Relaxed point defects in BAsTiGeO8 (P31)

Each is one defect in a periodic cell, named by the atoms that it adds and removes. Nearby atoms may have rearranged, and its site needn't be the most stable one. Unless it was free, the lattice is the bulk crystal's, which may come from another functional.

One O vacancy (As9B9Ge9O71Ti9), relaxed in HSE06:
107
Lattice="9.9135 0 -5.5018 -4.9567 8.5853 -5.5018 4.9567 8.5853 5.5018" pbc="T T T"
As 2.544 8.571 -9.249
O 6.133 7.589 -8.69
O 3.352 9.114 -7.881
As 6.207 6.502 -7.423
B 3.77 10.451 -7.382
O 7.788 6.224 -6.921
O 5.233 10.206 -6.931
O 3.182 6.159 -6.496
O 8.052 14.802 -6.547
O 7.73 11.25 -6.264
O 8.041 2.305 -6.177
O 3.055 10.895 -6.229
O 5.404 6.913 -6.006
O 0.454 6.967 -5.985
Ge 6.413 2.252 -5.668
Ge 1.423 10.854 -5.718
As 6.157 10.909 -5.747
B 8.9 15.282 -5.501
B 4.023 6.657 -5.45
Ti -1.235 6.763 -5.376
Ti 8.717 6.815 -5.45
O 5.855 3.778 -5.069
O 5.59 12.347 -5.135
O 3.581 8.059 -5.006
O 8.016 8.405 -4.974
O 0.945 12.373 -5.039
O 8.458 16.661 -5.022
O -1.961 8.202 -4.704
O 8.877 14.395 -4.366
O 6.369 1.13 -4.292
O 4.034 5.811 -4.298
O 1.458 9.726 -4.328
O 6.372 9.971 -4.325
O 8.606 5.585 -4.183
O -3.7 9.752 -4.196
O -1.286 5.466 -4.146
O 3.588 14.042 -4.073
B 7.481 9.183 -4.025
Ge -0.191 12.997 -3.885
Ge 9.775 13.03 -3.887
Ge 4.831 4.373 -3.772
As 2.564 8.566 -3.779
B -2.811 8.678 -3.657
Ti -0.261 4.102 -3.559
Ti 9.589 4.168 -3.584
Ti 4.677 12.741 -3.54
O 3.695 3.113 -3.315
O 1.545 7.339 -3.256
O -1.167 11.658 -3.347
O 11.364 7.401 -3.171
O 8.703 11.821 -3.228
O 6.515 15.93 -3.18
O 8.683 2.815 -2.947
O 3.879 11.309 -2.927
O 8.013 9.203 -2.77
O -2.05 9.077 -2.5
O 0.727 13.537 -2.457
O 10.722 13.544 -2.475
O 0.928 4.673 -2.352
O 10.757 4.694 -2.354
O 3.342 9.06 -2.372
O 5.71 4.778 -2.326
O 5.865 13.294 -2.318
Ge 3.69 1.915 -2.054
Ge -1.217 10.505 -2.072
Ge 8.718 10.592 -2.003
As 5.996 6.514 -1.893
B 3.838 10.365 -1.855
As 1.205 15.073 -1.909
Ti 1.575 6.251 -1.759
Ti 11.388 6.272 -1.698
Ti 6.529 14.844 -1.681
O 5.283 1.623 -1.402
O 5.253 10.032 -1.354
O 0.341 10.175 -1.372
O 10.295 10.226 -1.403
O 0.278 1.512 -1.35
O 7.634 6.183 -1.329
O 2.76 14.782 -1.349
O 3.143 6.207 -1.047
O 2.751 2.492 -0.653
O 3.083 10.876 -0.739
O 7.718 10.999 -0.62
O 10.277 6.925 -0.481
O 0.469 6.958 -0.518
O 0.361 15.511 -0.526
O 5.336 6.601 -0.265
Ge 1.463 10.82 -0.205
As 1.198 2.107 -0.086
As 6.143 10.643 -0.075
B 3.956 6.587 0.104
Ti 8.563 6.706 0.109
O 0.638 3.598 0.445
O 5.601 12.151 0.412
O 0.917 12.363 0.403
O 3.516 8.013 0.552
O 7.876 8.19 0.754
O 3.699 5.684 1.204
O 1.454 9.749 1.208
O 6.185 9.75 1.342
As 2.535 8.561 1.784
B 7.085 8.65 1.844
O 6.111 7.582 2.336
O 3.804 11.35 2.618
O 7.888 9.044 2.973
O 3.311 9.087 3.177
B 3.814 10.394 3.69
